Relaxed structures: amorphous Si50Al25Ti25 oxide

A learned potential made each cell by melting and quenching, and DFT then relaxed it at 0 K.

A cell of the glass, with its volume free (Al8O64Si17Ti9), relaxed in r2SCAN+rVV10:
98
Lattice="10.8379 0 0 0 10.8379 0 0 0 10.8379" pbc="T T T"
O 6.589 6.697 0.037
O 9.318 7.227 0.005
O 0.939 0.654 0.249
Si 10.648 8.013 0.339
Al 4.845 6.878 0.623
O 7.756 4.132 0.689
Si 10.764 1.816 0.804
O 9.179 1.16 0.913
O 5.946 2.148 0.912
O 0.964 6.943 0.927
Al 7.866 7.552 0.851
Si 4.327 2.185 1.011
O 7.656 9.363 0.976
Ti 2.369 10.49 1.142
Si 6.012 9.766 1.189
Ti 7.647 2.511 1.339
O 10.383 9.308 1.28
O 5.247 8.397 1.436
O 3.717 0.789 1.531
Al 9 10.314 1.658
O 3.759 3.408 1.896
O 3.805 6.239 2.007
O 2.338 8.803 2.135
O 0.217 2.324 2.299
Al 2.002 6.859 2.379
O 8.094 7.079 2.474
O 6.104 10.681 2.546
Si 3.344 4.769 2.65
O 1.801 5.091 2.734
O 1.53 0.215 2.814
O 7.594 2.232 3.105
O 8.662 10.632 3.377
O 8.504 4.612 3.66
Ti 1.407 9.444 3.724
Si 8.128 6.182 3.755
Ti 6.561 0.99 3.92
Ti 0.77 1.769 3.949
O 5.072 2.018 3.908
O 1.253 7.293 3.909
O 10.34 8.807 4.041
O 4.061 4.493 4.103
O 2.44 2.359 4.488
Si 3.941 2.936 4.552
O 6.81 6.44 4.638
Si 9.551 10.131 4.632
O 9.454 6.51 4.722
O 0.033 0.216 4.833
O 10.414 2.797 4.853
Si 10.794 7.406 4.883
O 2.381 9.38 5.136
Ti 9.534 4.311 5.198
O 5.053 8.207 5.497
O 4.234 0.319 5.829
O 6.869 0.9 5.781
O 8.69 9.593 5.85
Si 6.081 7.04 5.938
O 4.31 3.128 6.213
O 0.097 5.125 6.172
Ti 3.911 9.45 6.207
O 0.321 7.823 6.327
O 8.187 4.04 6.384
O 2.677 5.226 6.55
O 5.28 5.769 6.602
Si 4.144 4.701 6.918
O 7.18 7.676 6.953
Al 4.062 1.509 7.084
Si 1.225 5.173 7.298
Si 8.181 8.929 7.272
Si 6.87 0.788 7.417
Si 8.044 3.603 7.945
O 1.166 9.818 7.865
O 7.328 10.164 7.922
O 7.728 2.006 8.022
Al 0.274 8.272 8.017
O 4.176 9.351 7.963
O 2.706 1.298 8.077
O 5.369 0.965 8.16
O 1.167 3.85 8.246
O 9.38 8.501 8.204
O 1.186 6.5 8.299
O 4.157 4.203 8.429
O 0.027 1.465 8.63
O 9.483 3.82 8.627
O 6.981 4.465 8.77
Ti 1.477 0.313 8.925
Si 10.822 3.026 9.004
Al 4.518 10.447 9.287
O 0.692 8.319 9.843
Si 3.771 4.16 9.983
Ti 1.976 6.705 10.07
O 2.927 10.38 10.162
O 2.402 4.942 10.332
O 3.582 7.333 10.258
O 3.766 2.577 10.368
Al 6.726 5.002 10.377
O 0.014 3.075 10.646
O 5.615 10.436 10.621
O 4.973 4.94 10.772

A cell of the glass, with its volume free (Al10O67Si18Ti8), relaxed in r2SCAN+rVV10:
103
Lattice="11.4939 0 0 0 11.4939 0 0 0 11.4939" pbc="T T T"
O 8.345 0.446 0.044
O 2.017 11.058 0.077
Si 4.076 3.278 0.232
O 2.805 4.287 0.377
Ti 6.642 5.179 0.421
O 10.434 8.065 0.4
Si 1.236 4.519 0.584
O 0.759 6.072 0.606
O 7.934 3.92 0.659
O 3.909 1.824 0.895
O 5.242 4.159 0.917
Si 0.475 7.647 0.868
Al 0.578 0.163 0.974
O 8.135 9.384 1.09
Al 3.199 0.329 1.252
O 6.987 6.709 1.28
Ti 7.652 11.426 1.615
O 4.178 10.512 1.807
O 11.149 10.53 1.861
O 0.837 3.779 1.978
Al 7.301 8.151 2.1
O 1.716 0.813 2.204
O 7.097 1.542 2.185
Ti 7.993 3.185 2.309
O 9.805 3.266 2.345
O 0.664 7.896 2.455
O 8.906 11.244 2.888
Si 11.11 3.877 3.022
O 5.556 8.465 3.065
Si 4.959 10.047 3.124
O 6.41 10.813 3.098
O 7.003 4.431 3.161
Si 10.419 10.741 3.271
O 10.971 5.364 3.598
O 7.9 8.116 3.722
Ti 1.429 1.501 3.949
Si 0.493 8.525 3.939
O 10.995 0.497 4.144
O 2.623 2.718 4.118
O 10.588 9.353 4.059
O 4.447 4.72 4.164
O 1.759 9.473 4.245
O 8.472 2.037 4.312
O 11.412 2.886 4.329
Ti 7.408 0.522 4.423
Si 6.018 4.837 4.379
Si 6.492 7.91 4.473
O 4.131 10.345 4.454
O 6.293 6.366 4.832
Al 10.08 1.808 4.974
Al 3.17 4.045 5.109
O 0.471 7.453 5.135
O 2.091 0.377 5.167
Si 2.692 10.359 5.231
Ti 0.184 5.703 5.252
O 6.106 0.82 5.545
O 1.743 4.939 5.528
O 8.482 10.935 5.462
O 6.464 3.822 5.599
O 6.02 8.814 5.672
O 10.245 5.383 6.37
O 3.961 3.508 6.641
O 9.96 1.784 6.671
O 2.819 9.934 6.764
Si 5.581 3.648 6.918
Si 8.643 10.684 7.075
Al 6.115 0.641 7.301
Al 6.072 9.045 7.37
O 7.875 9.233 7.556
O 10.15 10.505 7.558
O 7.711 0.272 7.788
O 5.703 2.291 7.828
O 5.759 4.972 7.805
O 5.28 10.596 7.781
Ti 9.872 5.421 8.077
Si 10.023 2.287 8.179
Al 3.521 10.634 8.206
O 8.067 6.298 8.267
O 5.895 7.614 8.343
O 3.269 0.891 8.411
O 9.256 3.737 8.361
O 0.08 2.56 8.545
O 10.238 7.873 8.527
Ti 3.661 2.602 8.559
Al 8.51 7.975 8.645
Si 6.442 6.133 8.669
O 2.286 3.757 8.814
O 0.022 5.231 8.808
Al 10.844 9.494 8.76
O 9.503 1.23 9.294
Si 0.746 3.839 9.259
O 0.828 9.97 9.424
O 3.361 9.746 9.712
O 4.412 2.971 10.155
O 6.372 5.672 10.197
O 8.193 8.185 10.326
O 9.811 10.201 10.405
Si 1.979 9.74 10.514
Si 9.701 0.415 10.641
O 0.508 3.75 10.861
Si 9.164 8.92 11.342
O 10.989 0.938 11.412
O 1.558 8.496 11.489

A cell of the glass, with its volume free (Al8O64Si17Ti9), relaxed in r2SCAN+rVV10:
98
Lattice="10.9326 0 0 0 10.9326 0 0 0 10.9326" pbc="T T T"
O 6.178 1.372 0.233
Si 0.948 4.196 0.264
O 2.548 4.141 0.415
O 8.868 3.112 0.451
O 7.33 5.993 0.542
O 8.281 8.865 0.511
Al 4.098 4.879 0.576
O 0.287 2.711 0.66
O 3.593 1.178 0.832
Ti 6.962 2.913 0.781
O 3.723 9.03 0.875
O 5.52 3.912 1.046
O 0.256 5.251 1.281
Ti 7.502 7.48 1.44
Ti 8.829 10.355 1.352
Al 10.894 7.854 1.552
O 3.955 6.197 1.719
O 10.557 9.604 2.018
Ti 9.836 2.639 2.08
Al 4.282 7.977 2.123
O 6.018 8.044 2.193
O 9.275 7.289 2.27
Ti 3.243 0.533 2.475
O 9.938 0.883 2.465
O 7.865 2.667 2.557
O 7.428 10.505 2.561
O 1.389 1.122 2.767
O 0.928 7.172 2.86
O 4.66 10.382 2.986
Al 0.498 5.352 3.067
Si 0.357 10.735 3.085
O 0.076 3.457 3.22
O 3.543 2.121 3.309
O 1.782 9.805 3.335
Al 3.569 5.838 3.429
O 7.506 5.909 3.414
O 2.168 4.766 3.601
Si 6.16 10.464 3.602
Ti 1.896 2.792 3.725
O 3.426 7.612 3.693
Si 8.926 6.686 3.779
Al 1.78 8.167 4.072
O 4.963 5.266 4.199
O 10.089 5.701 4.191
Ti 7.514 2.205 4.328
O 6.234 0.972 4.379
Si 6.492 5.259 4.564
O 10.7 10.654 4.601
O 8.566 7.963 4.702
O 6.307 9.294 4.717
O 6.919 3.744 4.932
O 9.058 1.744 5.164
O 1.777 2.246 5.401
O 1.145 7.593 5.611
Si 7.605 8.926 5.61
Si 9.671 0.327 5.688
O 6.903 6.096 5.876
O 8.428 10.27 5.882
Si 2.451 1.911 6.847
O 4.069 1.955 6.785
Si 0.413 6.823 6.827
O 0.718 5.2 6.939
O 9.715 6.928 6.854
O 10.395 0.473 7.102
O 7.166 8.341 7.055
Ti 8.112 6.202 7.198
O 2.019 0.453 7.389
O 8.318 4.444 7.539
O 6.549 2.346 7.644
O 4.837 4.305 7.681
O 4.632 6.925 7.662
O 1.918 3.06 7.835
Si 4.98 2.704 7.889
Si 0.618 0.212 8.19
Si 1.377 4.515 8.251
O 0.858 7.308 8.299
Al 5.995 7.826 8.262
Si 7.741 3.186 8.37
Si 4.195 5.604 8.412
O 8.96 2.232 8.727
O 2.648 5.404 8.692
O 7.135 6.515 8.777
O 0.468 9.726 8.889
O 0.519 1.29 9.385
O 4.485 2.328 9.403
Si 1.167 8.378 9.453
O 2.774 8.609 9.458
O 0.473 4.371 9.615
O 7.044 3.773 9.759
O 5.45 8.432 9.781
O 4.383 10.707 9.792
Al 6.615 5.448 10.046
O 4.828 5.531 9.979
Ti 9.972 1.929 10.185
Si 4.082 9.161 10.237
Si 4.658 1.165 10.533
O 9.147 0.474 10.869
O 0.556 7.947 10.876

A cell of the glass, with its volume free (Al8O64Si17Ti9), relaxed in r2SCAN+rVV10:
98
Lattice="10.9561 0 0 0 10.9561 0 0 0 10.9561" pbc="T T T"
Si 3.159 5.408 0.273
Si 7.52 10.505 0.457
O 10.722 0.928 0.925
Si 4.487 7.94 0.918
O 6.927 0.933 1.218
Si 2.962 2.579 1.211
O 10.924 6.402 1.199
O 3.43 6.746 1.153
O 3.204 4.169 1.31
O 6.015 7.4 1.257
O 8.216 9.291 1.273
O 4.228 1.72 1.665
O 4.297 9.401 1.706
Ti 7.512 7.825 2.139
O 1.73 2.397 2.324
Al 0.554 0.975 2.379
Al 5.759 1.548 2.471
O 8.681 6.462 2.451
Si 10.311 6.152 2.67
O 1.097 10.414 2.997
O 6.296 3.01 3.24
O 10.866 4.715 3.201
O 6.771 9.027 3.408
Ti 4.739 9.444 3.423
O 4.401 7.66 3.471
O 10.773 1.926 3.732
Al 0.916 3.394 3.68
O 10.741 7.301 3.719
O 5.56 0.416 3.912
O 4.65 5.029 3.906
O 8.68 0.462 4.316
Si 5.529 3.753 4.418
O 3.279 9.757 4.446
Si 1.801 10.414 4.426
Si 4.869 6.524 4.461
O 6.508 6.704 4.531
Ti 7.9 9.81 4.74
O 2.088 1.018 4.789
Si 9.683 1.572 4.921
O 4.431 2.76 5.075
O 9.005 3.031 5.108
O 1.861 3.548 5.231
O 1.801 7.401 5.335
O 9.125 8.754 5.29
O 8.754 5.582 5.387
Ti 0.037 7.991 5.371
Si 5.792 0.593 5.597
O 0.798 9.861 5.616
O 6.497 4.367 5.657
Si 7.215 5.878 5.707
Ti 3.032 2.033 5.91
O 4.297 6.752 5.942
O 6.575 10.158 5.95
O 6.63 1.836 6.125
Si 9.356 4.254 6.074
O 4.316 0.49 6.313
O 10.388 1.201 6.305
O 10.857 4.628 6.405
Si 2.861 7.266 6.54
Ti 1.584 4.368 7.008
O 10.615 7.222 6.964
O 7.108 6.579 7.109
Al 0.345 0.009 7.177
O 3.049 8.668 7.298
Al 6.866 3.035 7.378
O 2.345 5.939 7.398
O 2.07 0.531 7.486
Al 3.458 10.34 7.463
O 2.805 2.958 7.57
O 8.658 3.849 7.553
O 10.456 9.74 8.035
O 5.76 4.116 8.165
O 5.995 8.5 8.406
Ti 10.214 8.08 8.514
O 0.634 3.499 8.55
Si 7.051 7.289 8.553
O 7.007 1.901 8.784
O 4.361 10.562 8.9
O 0.259 1 9.036
Ti 1.761 2.024 8.95
Al 9.885 3.941 8.976
O 8.469 7.885 8.992
Si 5.22 9.378 9.52
Si 5.778 4.768 9.624
O 6.618 6.158 9.624
O 10.123 5.452 9.744
O 0.407 7.712 9.894
O 9.272 2.714 10.095
O 4.283 5.119 10.116
O 4.3 8.314 10.325
O 8.517 0.286 10.381
Al 10.074 1.083 10.358
Ti 7.448 2.189 10.396
O 1.728 5.469 10.493
O 2.434 2.185 10.64
Si 0.302 6.253 10.589
O 6.275 9.945 10.597
O 6.532 3.731 10.681

A cell of the glass, with its volume free (Al10O67Si18Ti8), relaxed in r2SCAN+rVV10:
103
Lattice="11.3042 0 0 0 11.3042 0 0 0 11.3042" pbc="T T T"
O 0.862 2.432 0.008
Ti 1.705 6.059 0.042
O 2.27 0.161 0.155
O 10.916 10.428 0.404
Al 4.172 3.541 0.456
Si 8.101 2.007 0.612
Si 9.94 9.056 0.6
O 8.139 3.618 0.669
O 2.908 4.845 0.744
Si 1.929 1.575 0.856
O 5.581 4.325 0.942
O 7.493 6.166 0.88
O 11.137 7.929 0.89
O 4.326 9.544 0.911
O 9.466 1.381 1.161
Si 7.08 4.657 1.348
O 3.194 2.381 1.4
O 6.825 1.456 1.489
Al 10.68 0.339 1.755
O 8.999 9.494 1.853
O 1.659 6.596 1.998
O 0.964 1.205 2.164
Si 0.192 7.27 2.337
Al 2.47 5.039 2.526
O 10.501 6.029 2.649
Ti 4.858 9.464 2.58
O 7.204 4.41 2.942
O 6.443 10.531 2.949
Si 6.588 0.91 2.977
O 1.151 4.039 3.188
O 4.895 7.776 3.179
O 3.897 5.291 3.391
O 10.143 11.148 3.383
Ti 8.54 10.144 3.548
Al 1.461 2.308 3.574
O 9.918 3.267 3.636
O 11.221 8.201 3.592
O 3.676 10.416 3.552
O 5.497 1.818 3.699
O 7.986 0.842 3.785
Al 10.817 4.724 3.802
Si 4.668 6.47 4.148
O 8.485 8.369 4.173
Ti 9.663 1.667 4.304
O 3.001 2.329 4.279
Al 9.898 7.18 4.31
Si 7.407 5.068 4.387
O 8.826 5.773 4.476
O 0.338 1.46 4.635
O 6.136 6.048 4.678
Si 4.43 2.048 4.927
O 11.269 5.769 5.18
Si 3.557 10.639 5.175
O 3.723 6.896 5.401
O 7.378 3.907 5.546
O 1.993 10.831 5.507
O 4.413 0.602 5.666
O 8.476 10.243 5.711
Si 0.812 0.545 5.936
O 4.281 9.39 5.89
O 9.264 1.729 5.977
O 4.91 3.134 6.033
Al 8.355 8.507 5.991
O 9.872 7.567 6.157
Si 3.756 8.019 6.56
O 10.937 11.044 6.629
Si 10.668 6.181 6.666
Al 9.249 0.143 6.754
O 1.381 1.79 6.804
Ti 6.381 3.69 6.989
O 7.197 7.771 6.986
O 9.78 4.993 7.22
O 2.31 8.37 7.178
O 6.173 5.343 7.637
O 0.405 6.643 7.824
O 4.696 7.526 7.763
Si 6.204 6.969 7.955
O 8.361 0.428 8.192
O 7.916 3.165 8.229
O 3.387 1.392 8.338
Si 1.845 1.812 8.326
O 5.987 1.769 8.366
Ti 1.357 7.953 8.628
Al 9.237 4.286 8.683
Si 7.586 1.651 8.832
O 1.563 3.267 8.99
O 0.933 0.685 9.104
O 0.085 9.169 9.182
Si 4.656 1.526 9.334
O 10.266 3.178 9.539
O 6.561 7.203 9.518
O 8.819 5.625 9.722
O 2.481 9.604 9.842
O 2.233 6.976 9.978
O 4.827 0.158 10.149
Si 0.404 3.443 10.129
Ti 0.914 10.494 10.08
O 4.41 2.832 10.223
O 7.724 1.572 10.414
Ti 7.994 6.885 10.578
O 0.456 4.963 10.756
O 9.027 8.452 10.751
Al 3.663 10.443 10.886

A cell of the glass, with its volume free (Al8O64Si17Ti9), relaxed in r2SCAN+rVV10:
98
Lattice="10.9909 0 0 0 10.9909 0 0 0 10.9909" pbc="T T T"
Al 7.729 0.873 -0.001
O 2.085 5.874 0.106
O 4.453 7.015 0.343
O 10.849 4.242 0.41
O 8.726 2.343 0.52
O 2.228 3.324 0.647
O 6.248 0.686 0.839
Si 5.446 10.292 0.9
O 8.802 10.984 1.1
Si 3.304 6.31 1.163
O 7.332 6.707 1.514
O 0.346 8.481 1.568
O 6.236 9.121 1.708
Ti 9.735 9.387 1.666
O 4.043 10.581 1.661
O 3.765 4.943 1.951
O 3.999 2.209 2.123
Si 3.037 3.485 2.055
O 2.656 7.344 2.232
Ti 9.283 1.349 2.319
O 10.873 2.252 2.407
O 9.075 4.458 2.396
Si 7.076 7.995 2.478
O 0.475 5.974 2.594
Si 1.084 7.478 2.601
Si 3.845 0.721 2.815
O 8.58 8.574 2.769
Ti 10.865 4.283 2.873
O 6.386 4.042 2.979
O 10.331 10.894 3.027
O 1.907 3.566 3.279
O 2.324 0.681 3.384
Si 7.919 3.877 3.362
Al 0.658 0.983 3.5
O 8.25 2.248 3.485
O 6.296 7.631 3.846
O 4.881 0.527 4.032
O 0.846 8.142 4.058
Al 5.426 4.054 4.417
O 4.002 3.055 4.619
O 10.556 4.063 4.578
O 8.03 4.711 4.825
O 0.606 1.784 5.084
Ti 2.245 2.815 5.116
O 5.183 5.572 5.098
Si 5.743 7.042 5.25
O 9.672 7.047 5.256
Si 0.18 7.654 5.438
Al 4.946 1.507 5.45
O 6.214 2.854 5.511
O 4.509 7.821 5.989
Ti 8.604 5.847 6.055
O 1.095 6.472 6.055
Ti 10.38 3.015 6.174
O 7.041 7.044 6.295
O 3.374 1.519 6.371
O 8.697 2.309 6.365
O 1.601 3.879 6.375
O 0.241 8.877 6.476
O 6.281 0.816 6.711
Si 7.118 2.25 6.741
O 9.98 4.826 7.021
Si 3.819 7.383 7.406
O 1.721 10.762 7.359
Ti 1.399 5.465 7.481
O 3.138 5.897 7.605
Si 3.002 0.669 7.732
O 0.084 2.258 7.67
O 2.605 8.383 7.736
Si 1.251 9.264 7.682
O 6.814 9.202 7.926
O 6.719 2.994 8.101
O 7.823 5.583 8.078
Al 7.219 7.478 8.125
O 9.075 7.661 8.22
O 4.296 10.891 8.225
Ti 6.156 10.707 8.406
O 5.025 7.404 8.485
Al 9.596 5.528 8.726
O 0.252 6.26 8.817
O 2.429 1.649 8.906
Si 1 2.358 8.968
Al 7.39 4.174 9.1
O 0.477 9.117 9.091
O 1.373 3.977 9.246
O 7.453 0.577 9.333
O 9.186 3.818 9.395
Ti 10.146 7.967 9.626
O 6.951 7.396 9.995
Al 5.263 7.925 10.145
O 10.99 1.971 10.2
O 9.199 6.251 10.423
O 5.296 9.671 10.372
O 6.953 4.838 10.624
Si 9.896 3.094 10.675
Si 1.406 4.45 10.836
O 9.308 8.851 10.947
Si 7.639 6.26 10.983
